Relaxed point defects in AuAgAl2O4 (R-3m)

Each is one defect in a periodic cell, named by the atoms that it adds and removes. Nearby atoms may have rearranged, and its site needn't be the most stable one. Unless it was free, the lattice is the bulk crystal's, which may come from another functional.

O in place of one Ag atom (Ag11Al24Au12O49, charge -3), loosely relaxed in r2SCAN:
96
Lattice="8.6703 5.0058 0 0 10.0116 0 0 3.3372 12.2448" pbc="T T T"
Au 1.444 2.505 0.009
Au 0.002 5.031 0.001
Au 5.768 5.007 0.009
Au 7.231 7.503 0.006
Au 2.906 10.02 0.002
O 1.512 7.555 2.046
O 7.194 12.557 2.049
O 1.45 2.487 2.099
O 0.009 4.972 2.059
O 2.902 5.026 2.098
O 5.778 5.013 2.11
O 4.358 7.521 2.107
O 7.235 7.471 2.086
O 0.014 10.01 2.107
O 2.907 10.029 2.113
O 5.78 10.025 2.087
O 4.32 12.534 2.101
Al 0.005 3.342 3.044
Al 0.012 8.329 3.027
Al 2.907 8.355 3.05
Al 5.799 8.35 3.038
Al 2.887 3.35 3.055
Al 4.337 5.848 3.059
Al 7.233 5.833 3.057
Al 1.427 5.864 3.055
Al 1.458 10.846 3.06
Al 4.359 10.864 3.06
Al 7.266 10.865 3.093
Al 5.785 13.347 3.051
O 0.029 6.724 3.82
O 1.461 4.168 3.945
O 7.217 9.142 3.915
O 0.012 1.663 3.992
O 4.339 4.18 3.995
O 2.901 6.691 3.987
O 5.784 6.669 3.991
O 1.463 9.184 3.995
O 4.347 9.188 3.993
O 2.9 11.687 3.995
O 5.787 11.697 3.961
O 7.231 14.191 3.987
Ag 1.304 4.334 6.102
Ag 5.729 6.633 6.119
Ag 2.761 6.671 6.121
Ag 7.157 9.004 6.116
Ag 1.402 9.104 6.116
Ag 4.341 9.226 6.119
O 8.318 10.799 6.132
Ag 6.225 11.613 6.139
Ag 0.035 11.686 6.119
Ag 2.919 11.728 6.119
Ag 4.32 14.137 6.12
Ag 7.266 14.143 6.117
O 5.766 6.682 8.248
O 1.439 9.199 8.236
O 4.322 9.189 8.247
O 2.895 11.693 8.241
O 4.342 14.192 8.244
O 7.225 14.21 8.247
O 8.669 16.706 8.243
O 1.462 4.182 8.278
O 2.886 6.686 8.253
O 7.188 9.161 8.322
O 5.776 11.694 8.292
O 0.009 6.739 8.42
Al 8.661 10.063 9.124
Al 2.886 5.012 9.19
Al 1.419 7.516 9.204
Al 4.319 7.515 9.182
Al 7.217 7.537 9.201
Al 2.882 10.026 9.173
Al 5.778 10.023 9.201
Al 1.447 12.546 9.18
Al 4.349 12.519 9.18
Al 7.245 12.519 9.196
Al 5.781 15.03 9.179
Al 8.668 15.044 9.179
O 0.009 3.348 10.143
O 4.338 5.844 10.131
O 2.875 8.359 10.13
O 4.316 10.847 10.141
O 1.447 10.873 10.116
O 2.914 13.347 10.139
O 5.79 13.375 10.142
O 7.221 15.882 10.124
O 1.49 5.837 10.182
O 5.737 8.335 10.158
O 0 8.437 10.184
O 7.19 10.842 10.188
Au 0.003 3.346 12.24
Au 4.333 5.847 12.24
Au 2.889 8.355 12.24
Au 1.461 10.868 12.212
Au 4.338 10.854 12.243
Au 5.78 13.36 12.242
Au 7.219 15.871 12.221

O in place of one Ag atom (Ag11Al24Au12O49, charge -2, atomic moments summing to 0.9 μB), loosely relaxed in r2SCAN:
96
Lattice="8.6703 5.0058 0 0 10.0116 0 0 3.3372 12.2448" pbc="T T T"
Au 1.448 2.5 0.017
Au 5.771 5.003 0
Au 4.336 7.506 -0.001
Au 7.22 7.499 0.019
Au 0.001 10.008 0.002
Au 2.9 10.01 0
O 1.445 2.487 2.113
O 0.001 4.96 2.058
O 2.89 5.013 2.105
O 5.773 5.012 2.112
O 1.488 7.534 2.06
O 4.351 7.515 2.111
O 7.228 7.486 2.112
O 0.005 10.005 2.114
O 2.901 10.019 2.114
O 5.783 10.014 2.1
O 4.319 12.524 2.104
O 7.19 12.54 2.055
Al 1.423 5.853 3.049
Al 0.002 8.313 3.047
Al 7.25 10.858 3.05
Al 5.778 13.347 3.049
Al 0.001 3.336 3.054
Al 2.882 3.343 3.062
Al 4.331 5.845 3.061
Al 7.227 5.828 3.065
Al 2.897 8.344 3.052
Al 5.793 8.346 3.06
Al 1.449 10.836 3.066
Al 4.346 10.855 3.059
O 0.003 6.676 3.851
O 0.004 1.663 4.005
O 1.445 4.171 3.977
O 4.332 4.175 4
O 2.892 6.681 3.99
O 5.783 6.672 4.004
O 1.452 9.17 3.997
O 4.344 9.183 4
O 7.227 9.168 3.971
O 2.893 11.681 4.003
O 5.781 11.687 3.974
O 7.225 14.177 3.99
Ag 0.017 1.695 6.119
Ag 4.338 4.176 6.119
Ag 1.366 4.339 6.12
Ag 2.803 6.698 6.119
Ag 5.794 6.697 6.12
Ag 1.398 9.095 6.116
Ag 4.351 9.206 6.119
Ag 7.281 9.272 6.121
O 8.504 11.386 6.117
Ag 2.904 11.707 6.119
Ag 5.963 11.696 6.119
Ag 7.292 14.11 6.116
O 2.886 6.669 8.247
O 5.776 6.675 8.235
O 1.438 9.176 8.235
O 4.33 9.176 8.238
O 0 11.689 8.234
O 2.892 11.68 8.236
O 4.339 14.179 8.238
O 7.228 14.184 8.24
O 1.45 4.173 8.263
O 7.215 9.172 8.271
O 5.78 11.674 8.263
O 8.669 11.677 8.384
Al 2.889 5.001 9.189
Al 1.418 7.492 9.184
Al 4.324 7.503 9.178
Al 7.221 7.52 9.18
Al 2.882 10.007 9.173
Al 5.778 10.009 9.194
Al 8.668 10.036 9.191
Al 1.447 12.526 9.176
Al 4.345 12.506 9.179
Al 7.247 12.497 9.185
Al 5.786 15.013 9.172
Al 8.668 15.022 9.174
O 0.002 3.337 10.137
O 4.345 5.833 10.126
O 2.879 8.341 10.126
O 5.76 8.329 10.136
O 4.32 10.836 10.133
O 1.444 10.854 10.116
O 2.906 13.337 10.133
O 5.788 13.35 10.131
O 7.224 15.863 10.118
O 1.485 5.82 10.182
O 0 8.393 10.164
O 7.187 10.823 10.188
Au 4.335 5.84 12.238
Au 0.002 8.343 12.235
Au 2.892 8.343 12.238
Au 1.454 10.853 12.219
Au 5.777 13.348 12.239
Au 7.221 15.86 12.217

O in place of one Al atom (Ag12Al23Au12O49, charge -1), loosely relaxed in r2SCAN:
96
Lattice="8.6703 5.0058 0 0 10.0116 0 0 3.3372 12.2448" pbc="T T T"
Au 2.891 5.006 0
Au 1.486 7.531 0.004
Au 7.236 12.494 0.038
Au 8.659 10.025 0.051
O 1.449 2.508 2.12
O 2.889 5.008 2.116
O 5.783 5.011 2.097
O 1.437 7.502 2.116
O 4.336 7.513 2.106
O 7.234 7.515 2.107
O 0.011 10.017 2.101
O 2.893 10.013 2.111
O 5.788 10.014 2.109
O 4.341 12.517 2.106
O 7.234 12.516 2.135
O 0.01 5.002 2.155
Al 4.34 5.845 3.048
Al 7.233 5.846 3.044
Al 0.008 3.334 3.078
Al 2.897 3.339 3.059
Al 1.451 5.841 3.077
Al 0.01 8.347 3.06
Al 2.891 8.346 3.058
Al 5.782 8.346 3.052
Al 1.452 10.847 3.059
Al 4.341 10.846 3.051
Al 7.228 10.844 3.074
Al 5.784 13.353 3.05
O 0.004 1.663 4.009
O 1.459 4.17 4.027
O 4.347 4.176 3.994
O 0.004 6.678 4.022
O 2.898 6.678 4.005
O 5.785 6.676 3.994
O 1.446 9.182 4.008
O 4.338 9.178 4.007
O 7.223 9.172 4.013
O 2.9 11.682 4.003
O 5.781 11.683 4.002
O 7.237 14.197 3.978
Ag 4.325 4.163 6.106
Ag 0.003 6.697 6.136
Ag 2.904 6.674 6.12
Ag 5.802 6.666 6.118
Ag 1.447 9.185 6.131
Ag 4.336 9.167 6.14
Ag 7.231 9.186 6.125
Ag 0.011 11.673 6.133
Ag 2.888 11.677 6.122
Ag 5.767 11.671 6.113
Ag 7.216 14.178 6.055
Ag 1.442 4.176 6.155
O 6.905 13.995 8.034
O 2.94 6.642 8.227
O 5.831 6.646 8.246
O 1.647 9.081 8.167
O 7.228 9.235 8.232
O 5.718 11.603 8.206
O 2.896 11.681 8.217
O 0.021 11.897 8.169
O 4.238 14.161 8.201
O 1.434 4.23 8.264
O 0 6.73 8.258
O 4.383 9.138 8.256
Al 5.731 14.928 9.046
Al 1.506 7.542 9.077
Al 7.285 7.539 9.075
Al 7.127 12.515 9.053
Al 0.005 5.036 9.201
Al 2.881 5.011 9.188
Al 4.365 7.493 9.192
Al 2.862 10.011 9.191
Al 5.782 9.996 9.189
Al 1.434 12.482 9.194
Al 4.292 12.486 9.183
O 8.455 14.896 9.76
O 4.374 5.824 10.109
O 1.436 5.914 10.131
O 2.9 8.32 10.149
O 5.84 8.29 10.126
O 4.39 10.817 10.139
O 7.232 10.88 10.121
O 5.724 13.313 10.096
O 2.896 13.404 10.137
O 8.658 8.354 10.155
O 8.464 13.453 10.171
O 7.205 15.622 10.165
O 1.763 11.022 10.258
Au 0 3.336 12.241
Au 1.443 5.858 12.242
Au 5.796 8.332 12.23
Au 4.358 10.841 12.234
Au 7.231 10.857 12.229
Au 5.762 13.338 12.213
Au 2.899 13.361 12.235
Au 4.352 15.846 12.223

O in place of one Al atom (Ag12Al23Au12O49, charge -3), loosely relaxed in r2SCAN:
96
Lattice="8.6703 5.0058 0 0 10.0116 0 0 3.3372 12.2448" pbc="T T T"
Au 0.006 0.01 0.024
Au 2.898 5.004 0.021
Au 5.77 5.004 0.021
Au 1.448 7.507 0
Au 4.332 7.503 0.006
Au 2.902 10.016 0.02
Au 5.773 10.007 0.019
Au 4.341 12.51 0.005
O 1.478 2.514 2.089
O 0.002 5.014 2.11
O 2.897 5.003 2.148
O 5.771 4.994 2.138
O 1.444 7.49 2.133
O 4.326 7.502 2.149
O 7.195 7.518 2.09
O 0.002 9.981 2.108
O 2.903 10 2.141
O 5.776 10.006 2.148
O 4.347 12.508 2.146
O 7.23 12.495 2.129
Al 0.002 3.353 3.005
Al 7.217 5.833 3.021
Al 1.459 10.839 3.022
Al 2.897 3.332 3.076
Al 1.447 5.831 3.076
Al 4.335 5.834 3.091
Al 0.002 8.327 3.067
Al 2.886 8.331 3.086
Al 5.777 8.337 3.078
Al 4.339 10.839 3.091
Al 7.227 10.836 3.074
Al 5.789 13.336 3.082
O 0.005 1.697 3.853
O 1.44 4.157 4.015
O 4.341 4.162 4.037
O 0.002 6.658 4.022
O 2.888 6.663 4.04
O 5.794 6.666 4.016
O 1.437 9.174 4.006
O 4.334 9.168 4.04
O 7.236 9.162 4.015
O 2.882 11.674 4.015
O 5.786 11.668 4.036
O 7.237 14.18 4.003
Ag 8.666 16.51 5.834
Ag 0 6.64 6.14
Ag 1.473 9.112 6.143
Ag 7.193 14.111 6.137
Ag 1.427 4.115 6.168
Ag 2.899 6.643 6.17
Ag 5.808 6.642 6.159
Ag 7.244 9.118 6.168
Ag 4.34 9.151 6.176
Ag 5.771 11.643 6.167
Ag 2.861 11.652 6.157
Ag 4.329 14.155 6.172
O 8.625 15.814 7.676
O 6.935 13.973 8.145
O 0 6.644 8.224
O 1.727 8.981 8.152
O 1.463 4.197 8.274
O 2.931 6.624 8.259
O 5.782 6.685 8.257
O 4.378 9.16 8.27
O 7.207 9.204 8.274
O 5.736 11.625 8.258
O 2.887 11.689 8.255
O 0.004 12.109 8.323
O 4.291 14.167 8.266
Al 0.001 5.018 9.195
Al 2.904 5.01 9.203
Al 1.423 7.548 9.199
Al 4.33 7.498 9.203
Al 2.819 9.995 9.199
Al 5.768 10.014 9.204
Al 4.343 12.505 9.201
Al 7.247 12.549 9.199
Al 5.856 15.001 9.194
Al 7.193 7.503 9.307
Al 1.485 12.505 9.309
O 1.463 5.828 10.134
O 7.21 10.832 10.134
O 0.004 3.407 10.208
O 4.327 5.833 10.153
O -0.001 8.138 10.189
O 2.911 8.321 10.182
O 5.758 8.37 10.173
O 4.347 10.839 10.152
O 1.621 10.942 10.226
O 5.762 13.326 10.179
O 2.918 13.378 10.17
O 7.057 15.947 10.219
Au 1.454 5.843 12.217
Au 0.003 8.331 12.206
Au 7.221 10.844 12.219
Au 7.228 15.846 12.239

O in place of one Al atom (Ag12Al23Au12O49, charge -2, atomic moments summing to 1 μB), loosely relaxed in r2SCAN:
96
Lattice="8.6703 5.0058 0 0 10.0116 0 0 3.3372 12.2448" pbc="T T T"
Au 2.891 4.994 0.021
Au 5.779 5.015 0.021
Au 4.331 7.506 0.008
Au 0 10.016 0.021
Au 2.901 9.997 0.021
Au 5.779 10.019 0.02
Au 4.343 12.511 0.007
O 1.477 2.516 2.07
O 0.001 5.014 2.088
O 2.897 5.005 2.137
O 5.772 4.999 2.125
O 1.443 7.488 2.114
O 4.326 7.506 2.137
O 7.196 7.524 2.069
O 0.003 9.983 2.086
O 2.901 10.002 2.127
O 5.776 10.012 2.134
O 4.347 12.511 2.136
O 7.231 12.498 2.114
Al 0.002 3.355 3.005
Al 7.215 5.836 3.019
Al 1.459 10.841 3.021
Al 2.899 3.336 3.076
Al 1.448 5.832 3.075
Al 4.335 5.838 3.09
Al 0.002 8.327 3.066
Al 2.887 8.334 3.084
Al 5.776 8.342 3.076
Al 4.339 10.844 3.09
Al 7.225 10.84 3.073
Al 5.788 13.341 3.081
O 0.003 1.696 3.843
O 1.436 4.158 4.005
O 4.341 4.167 4.032
O 0.002 6.657 4.012
O 2.887 6.667 4.031
O 5.796 6.671 4.006
O 1.435 9.175 3.994
O 4.335 9.173 4.033
O 7.238 9.164 4.004
O 2.88 11.677 4.007
O 5.787 11.673 4.029
O 7.239 14.183 3.993
Ag 8.667 16.514 5.829
Ag 0 6.644 6.143
Ag 1.472 9.113 6.141
Ag 7.196 14.114 6.138
Ag 1.426 4.116 6.171
Ag 2.899 6.643 6.17
Ag 5.81 6.643 6.158
Ag 7.245 9.12 6.17
Ag 4.341 9.151 6.176
Ag 5.773 11.647 6.17
Ag 2.859 11.651 6.159
Ag 4.329 14.155 6.174
O 8.639 15.819 7.67
O 0 6.645 8.241
O 1.723 8.978 8.155
O 6.943 13.978 8.151
O 1.462 4.196 8.287
O 2.927 6.618 8.268
O 5.782 6.681 8.266
O 4.379 9.156 8.277
O 7.21 9.203 8.289
O 5.743 11.622 8.269
O 2.887 11.684 8.267
O 0.003 12.107 8.329
O 4.291 14.161 8.276
Al 0.002 5.014 9.198
Al 2.906 5.004 9.208
Al 1.427 7.544 9.197
Al 4.327 7.494 9.205
Al 2.821 9.987 9.195
Al 5.766 10.011 9.208
Al 4.345 12.5 9.204
Al 7.245 12.549 9.197
Al 5.854 14.997 9.194
Al 7.189 7.499 9.305
Al 1.486 12.5 9.307
O 0.004 3.401 10.229
O 1.462 5.824 10.157
O 4.327 5.829 10.164
O 0 8.139 10.209
O 2.908 8.317 10.192
O 5.758 8.367 10.186
O 4.347 10.837 10.165
O 7.212 10.832 10.157
O 1.617 10.932 10.237
O 5.766 13.326 10.192
O 2.916 13.369 10.185
O 7.06 15.945 10.232
Au 1.456 5.845 12.22
Au 1.439 10.827 12.241
Au 7.213 10.857 12.221
Au 8.667 13.332 12.206
Au 7.229 15.857 12.241

O in place of one Au atom (Ag12Al24Au11O49, charge -1), loosely relaxed in r2SCAN:
96
Lattice="8.6703 5.0058 0 0 10.0116 0 0 3.3372 12.2448" pbc="T T T"
Au 1.404 2.441 0.005
Au 0.001 5.008 0.003
Au 2.887 5 0.002
Au 5.839 5.006 0.007
Au 4.336 7.507 0.001
Au 7.266 7.452 0.006
Au 1.405 7.566 0.009
Au 2.832 10.015 0.006
Au 5.783 10.017 0.001
Au 4.334 12.513 0.001
Au 7.267 12.575 0.008
O 1.438 2.504 2.113
O -0.001 5.01 2.12
O 2.889 5.006 2.122
O 5.781 4.999 2.121
O 1.45 7.514 2.12
O 4.337 7.508 2.122
O 7.231 7.511 2.119
O 2.889 10.006 2.12
O 5.781 10.013 2.122
O 4.332 12.514 2.121
O 7.221 12.521 2.114
O 0 10.011 2.183
Al 7.26 5.82 3.034
Al 0.001 8.384 3.034
Al 1.411 10.825 3.033
Al -0.001 3.338 3.061
Al 2.883 3.333 3.052
Al 1.444 5.85 3.054
Al 4.344 5.837 3.054
Al 2.892 8.343 3.063
Al 5.788 8.338 3.053
Al 4.327 10.843 3.053
Al 7.226 10.855 3.053
Al 5.779 13.349 3.063
O 0.002 1.703 4.04
O 1.445 4.179 4.01
O 4.327 4.168 4.014
O 2.897 6.669 4.013
O 5.79 6.67 4.007
O 1.475 9.16 4.043
O 4.345 9.175 4.013
O 7.225 9.187 4.012
O 2.88 11.677 4.005
O 5.774 11.676 4.011
O 8.669 11.69 4.005
O 7.197 14.165 4.042
Ag 0 1.676 6.128
Ag 1.444 4.174 6.117
Ag 4.333 4.17 6.118
Ag 0 6.683 6.108
Ag 2.89 6.673 6.119
Ag 5.782 6.672 6.109
Ag 1.449 9.177 6.129
Ag 4.338 9.175 6.118
Ag 7.226 9.18 6.117
Ag 2.888 11.678 6.107
Ag 5.78 11.68 6.117
Ag 7.222 14.183 6.129
O 1.433 4.166 8.23
O 0.002 6.684 8.223
O 2.885 6.671 8.23
O 5.774 6.668 8.222
O 1.443 9.182 8.233
O 4.338 9.174 8.227
O 7.236 9.171 8.23
O 2.897 11.675 8.22
O 5.785 11.678 8.227
O 4.332 14.181 8.227
O 7.228 14.19 8.234
O 8.669 16.697 8.235
Al -0.001 5.035 9.171
Al 2.886 5.002 9.189
Al 1.447 7.512 9.189
Al 4.332 7.508 9.186
Al 7.2 7.495 9.173
Al 0.001 10.017 9.196
Al 2.892 10.009 9.188
Al 5.784 10.009 9.189
Al 1.47 12.5 9.172
Al 4.339 12.514 9.185
Al 7.224 12.518 9.188
Al 5.778 15.014 9.188
O -0.001 3.339 10.095
O 1.439 5.835 10.124
O 4.334 5.838 10.118
O 0.001 8.344 10.123
O 2.891 8.342 10.119
O 5.786 8.339 10.117
O 4.337 10.844 10.116
O 7.231 10.843 10.117
O 1.447 10.853 10.121
O 2.885 13.345 10.116
O 5.78 13.349 10.118
O 7.226 15.861 10.128
O 0 3.339 11.597

O in place of one Au atom (Ag12Al24Au11O49, charge -3), loosely relaxed in r2SCAN:
96
Lattice="8.6703 5.0058 0 0 10.0116 0 0 3.3372 12.2448" pbc="T T T"
O 0.004 0.012 0.001
Au 2.892 4.997 0.001
Au 5.885 5.003 0.003
Au 1.381 7.596 0.002
Au 7.275 12.62 0.001
O 1.436 2.498 2.118
O 2.89 5.004 2.12
O 5.781 4.999 2.138
O 1.447 7.517 2.132
O 4.337 7.505 2.12
O 7.228 7.505 2.126
O 2.883 10.008 2.133
O 5.779 10.014 2.114
O 8.669 10.017 2.114
O 4.328 12.515 2.12
O 7.221 12.526 2.122
O -0.001 10.006 2.275
Al 2.88 3.333 3.045
Al 1.446 5.85 3.045
Al 5.786 8.339 3.044
Al 8.667 8.343 3.049
Al 4.326 10.84 3.047
Al 7.222 10.856 3.043
Al 4.341 5.835 3.051
Al 7.249 5.824 3.057
Al 2.891 8.343 3.061
Al -0.001 8.37 3.062
Al 1.419 10.83 3.057
Al 5.777 13.348 3.063
O 0.001 1.718 4.046
O 1.443 4.18 3.988
O 4.321 4.164 4.008
O 2.9 6.665 4.001
O 5.784 6.672 4.006
O 4.348 9.173 3.996
O 7.225 9.189 3.986
O 2.884 11.681 4.002
O 5.77 11.673 3.996
O 8.668 11.682 3.994
O 1.482 9.156 4.057
O 7.186 14.157 4.058
Ag 0.001 1.668 6.121
Ag 1.451 4.182 6.093
Ag 4.335 4.172 6.121
Ag 0 6.674 6.121
Ag 2.893 6.677 6.123
Ag 5.783 6.676 6.122
Ag 1.457 9.166 6.149
Ag 4.334 9.177 6.121
Ag 7.214 9.188 6.091
Ag 2.887 11.677 6.119
Ag 5.777 11.678 6.119
Ag 7.22 14.172 6.148
O 1.485 4.198 8.184
O 0.004 6.672 8.247
O 2.901 6.683 8.247
O 5.788 6.673 8.24
O 4.321 9.182 8.246
O 7.188 9.198 8.182
O 2.887 11.682 8.235
O 5.769 11.689 8.242
O 4.351 14.19 8.232
O 8.669 16.636 8.199
O 1.446 9.166 8.254
O 7.228 14.174 8.254
Al -0.001 4.979 9.179
Al 2.895 5.007 9.178
Al 1.448 7.499 9.199
Al 4.346 7.514 9.195
Al 7.251 7.526 9.187
Al 0.004 10.009 9.193
Al 2.884 10.016 9.198
Al 5.78 10.01 9.181
Al 1.423 12.531 9.184
Al 4.329 12.52 9.19
Al 7.225 12.503 9.195
Al 5.791 15.022 9.196
O 0.002 3.342 9.967
O 1.449 5.829 10.116
O 4.344 5.839 10.121
O 0.001 8.336 10.129
O 2.893 8.34 10.127
O 5.788 8.346 10.112
O 4.334 10.849 10.121
O 7.223 10.838 10.109
O 1.442 10.851 10.116
O 5.781 13.349 10.12
O 2.889 13.356 10.104
O 7.237 15.856 10.123
Au 1.401 5.736 12.239
Au 4.337 5.84 12.243
Au 0.002 8.343 12.243
Au 7.272 10.745 12.241
Au 4.333 10.846 12.243
Au 2.792 13.353 12.239
Au 5.777 13.354 12.24

O in place of one Au atom (Ag12Al24Au11O49, charge -2, atomic moments summing to 0.9 μB), loosely relaxed in r2SCAN:
96
Lattice="8.6703 5.0058 0 0 10.0116 0 0 3.3372 12.2448" pbc="T T T"
O 0.001 0.011 -0.001
Au 5.866 5.006 -0.001
Au 1.396 7.592 0.004
Au 7.283 12.597 0.005
O 1.439 2.497 2.12
O 2.891 5.005 2.122
O 5.784 4.998 2.139
O 1.447 7.515 2.139
O 4.338 7.505 2.127
O 7.229 7.504 2.129
O 2.886 10.005 2.138
O 5.778 10.013 2.122
O 8.669 10.018 2.118
O 4.331 12.512 2.126
O 7.223 12.524 2.131
O 0 10.006 2.283
Al 2.881 3.332 3.049
Al 7.223 10.855 3.05
Al 1.446 5.85 3.051
Al 4.344 5.833 3.056
Al 7.252 5.822 3.063
Al 2.892 8.342 3.069
Al 5.789 8.337 3.05
Al 8.669 8.343 3.052
Al 0.001 8.374 3.07
Al 1.418 10.827 3.062
Al 4.325 10.839 3.055
Al 5.778 13.348 3.07
O 1.443 4.181 3.998
O 4.319 4.164 4.016
O 2.901 6.663 4.015
O 5.786 6.672 4.017
O 4.351 9.171 4.016
O 7.226 9.189 4.001
O 2.883 11.679 4.014
O 5.77 11.671 4.013
O 8.668 11.682 4.014
O 0.002 1.723 4.056
O 1.491 9.15 4.076
O 7.181 14.154 4.075
Ag 0 1.668 6.121
Ag 1.451 4.178 6.09
Ag 4.335 4.171 6.121
Ag 0 6.674 6.121
Ag 2.895 6.674 6.122
Ag 5.786 6.674 6.122
Ag 4.335 9.177 6.121
Ag 7.22 9.183 6.091
Ag 2.885 11.681 6.12
Ag 5.776 11.68 6.12
Ag 1.452 9.171 6.151
Ag 7.22 14.176 6.152
O 1.49 4.2 8.166
O 0.002 6.672 8.227
O 2.901 6.683 8.228
O 5.788 6.675 8.228
O 1.445 9.165 8.241
O 4.321 9.183 8.226
O 7.18 9.204 8.166
O 2.884 11.682 8.225
O 5.769 11.691 8.226
O 4.351 14.19 8.225
O 7.227 14.173 8.243
O 8.669 16.631 8.185
Al 0 4.975 9.172
Al 2.893 5.006 9.172
Al 1.448 7.498 9.191
Al 4.345 7.515 9.186
Al 7.253 7.527 9.18
Al 0.002 10.011 9.189
Al 2.882 10.017 9.192
Al 5.779 10.013 9.172
Al 1.418 12.533 9.179
Al 4.327 12.521 9.185
Al 7.225 12.504 9.191
Al 5.79 15.022 9.193
O 0 3.342 9.959
O 1.448 5.831 10.11
O 4.339 5.842 10.115
O 0.002 8.336 10.123
O 2.892 8.341 10.12
O 5.785 8.35 10.103
O 1.441 10.85 10.113
O 4.333 10.849 10.115
O 7.223 10.839 10.102
O 5.78 13.349 10.119
O 2.887 13.356 10.102
O 7.232 15.857 10.123
Au 1.39 5.753 12.237
Au 4.335 5.839 12.243
Au -0.001 8.341 12.243
Au 2.891 8.34 12.243
Au 4.335 10.845 12.243
Au 7.278 10.762 12.237
Au 2.803 13.349 12.242
Au 5.78 13.35 12.243

Ag in place of one O atom (Ag13Al24Au12O47, charge +1), loosely relaxed in r2SCAN:
96
Lattice="8.6703 5.0058 0 0 10.0116 0 0 3.3372 12.2448" pbc="T T T"
Au 1.45 2.482 0.025
Au 0.001 5.001 0.017
Au 7.217 7.488 0.023
O 2.969 4.909 2.043
O 5.696 9.913 2.039
O 1.445 2.47 2.108
O 5.795 4.955 2.093
O 4.317 7.451 2.09
O 7.221 7.477 2.107
O 2.87 9.961 2.092
O 4.348 12.457 2.089
O 8.669 15.018 2.085
O 1.381 7.439 2.178
O 8.668 10.023 2.164
O 7.287 12.446 2.176
Al 1.608 5.739 2.867
Al 7.057 10.745 2.858
Al 2.922 3.266 3.038
Al 4.372 5.782 3.04
Al 7.221 5.815 3.039
Al 5.744 8.27 3.037
Al -0.001 8.412 3.031
Al 1.446 10.822 3.041
Al 4.295 10.789 3.039
Al 2.884 8.295 3.062
Al 8.669 8.283 3.056
Al 5.783 13.301 3.061
O 1.473 4.114 3.972
O 4.343 4.12 3.997
O 2.918 6.603 3.96
O 5.775 6.632 3.996
O 8.669 6.642 4.007
O 4.326 9.127 3.997
O 7.194 9.119 3.973
O 1.452 9.168 3.984
O 2.893 11.638 3.997
O 5.75 11.606 3.955
O 7.217 14.174 3.982
Ag 8.658 10.976 4.76
Ag 0.004 1.704 6.117
Ag 4.307 4.202 6.113
Ag 2.77 6.7 6.111
Ag 5.677 6.742 6.105
Ag 4.367 9.212 6.111
Ag 1.61 9.414 6.093
Ag 5.909 11.698 6.108
Ag 2.993 11.752 6.108
Ag 7.076 14.41 6.093
Ag 1.472 4.14 6.16
Ag 7.198 9.137 6.163
Ag 0.003 7.458 6.597
O 2.866 6.664 8.247
O 5.772 6.673 8.202
O 1.435 9.164 8.23
O 4.333 9.173 8.213
O 0.001 11.687 8.216
O 2.899 11.681 8.206
O 5.804 11.669 8.246
O 4.338 14.176 8.216
O 7.236 14.169 8.23
O 1.443 4.17 8.265
O 7.229 9.176 8.265
O 0.002 6.633 8.465
Al 2.898 4.994 9.191
Al 4.331 7.496 9.158
Al 7.218 7.502 9.177
Al 0.001 10.017 9.18
Al 2.885 10.009 9.163
Al 5.774 9.999 9.191
Al 1.453 12.508 9.178
Al 4.34 12.502 9.161
Al 5.787 15.014 9.162
Al 0.001 4.98 9.255
Al 1.452 7.488 9.268
Al 7.221 12.493 9.266
O 0.001 3.309 10.141
O 4.351 5.828 10.11
O 2.897 8.343 10.113
O 5.765 8.321 10.118
O 1.452 10.849 10.104
O 4.325 10.835 10.112
O 2.907 13.327 10.123
O 5.778 13.348 10.114
O 7.22 15.854 10.103
O 1.489 5.801 10.203
O 0.002 8.383 10.173
O 7.185 10.806 10.202
Au 2.914 8.31 12.189
Au 5.78 8.314 12.221
Au 1.434 10.823 12.235
Au 4.323 10.816 12.219
Au 2.887 13.316 12.223
Au 5.756 13.314 12.187
Au 4.345 15.821 12.217
Au 7.233 15.83 12.234
Au 8.667 18.33 12.229
